Relaxed structures: Fm-3m YN(100) on F-43m BN(110)

3 cells of YN(100) on 4 of BN(110), with [001] along [1-10]; the film is strained by +4.5% and −1.5% in the plane and −0.3% along its normal. The learned potential PET-MAD placed the film on the substrate, for up to three pairs of terminations. DFT then relaxed up to 6 Å on each side of the interface, with the rest of the substrate held and the rest of the film rigid, and the same atoms of each slab alone.

The strained slab of Fm-3m YN(100) alone (30 N and 30 Y atoms), relaxed in r2SCAN+rVV10:
60
Lattice="-5.1061 0 0 -2.5531 -7.2211 0 0 0 35.84" pbc="T T F"
Y -1.974 -5.089 7.041
Y -4.527 -2.682 7.041
Y -1.974 -0.275 7.041
N -4.651 -5.094 7.082
N -2.098 -2.687 7.083
N -4.651 -0.28 7.082
Y -4.561 -5.089 9.405
N -2.015 -5.09 9.387
N -4.568 -2.683 9.387
Y -2.008 -2.682 9.405
Y -4.561 -0.275 9.406
N -2.014 -0.276 9.387
N -4.568 -5.089 11.835
Y -2.015 -5.089 11.835
Y -4.568 -2.682 11.835
N -2.015 -2.682 11.835
N -4.568 -0.275 11.835
Y -2.015 -0.275 11.835
Y -4.568 -5.089 14.27
N -2.015 -5.089 14.27
N -4.568 -2.682 14.27
Y -2.015 -2.682 14.27
Y -4.568 -0.275 14.27
N -2.015 -0.275 14.27
N -4.568 -5.089 16.705
Y -2.015 -5.089 16.705
Y -4.568 -2.682 16.705
N -2.015 -2.682 16.705
N -4.568 -0.275 16.705
Y -2.015 -0.275 16.705
Y -4.568 -5.089 19.14
N -2.015 -5.089 19.14
N -4.568 -2.682 19.14
Y -2.015 -2.682 19.14
Y -4.568 -0.275 19.14
N -2.015 -0.275 19.14
N -4.568 -5.089 21.575
Y -2.015 -5.089 21.575
Y -4.568 -2.682 21.575
N -2.015 -2.682 21.575
N -4.568 -0.275 21.575
Y -2.015 -0.275 21.575
Y -4.568 -5.089 24.01
N -2.015 -5.089 24.01
N -4.568 -2.682 24.01
Y -2.015 -2.682 24.01
Y -4.568 -0.275 24.01
N -2.015 -0.275 24.01
Y -2.007 -5.09 26.446
Y -4.56 -2.683 26.446
Y -2.007 -0.276 26.446
N -4.579 -5.09 26.464
N -2.026 -2.683 26.464
N -4.579 -0.276 26.464
Y -4.569 -5.093 28.809
N -2.02 -5.093 28.777
N -4.573 -2.686 28.777
Y -2.016 -2.686 28.809
Y -4.569 -0.279 28.809
N -2.02 -0.279 28.777
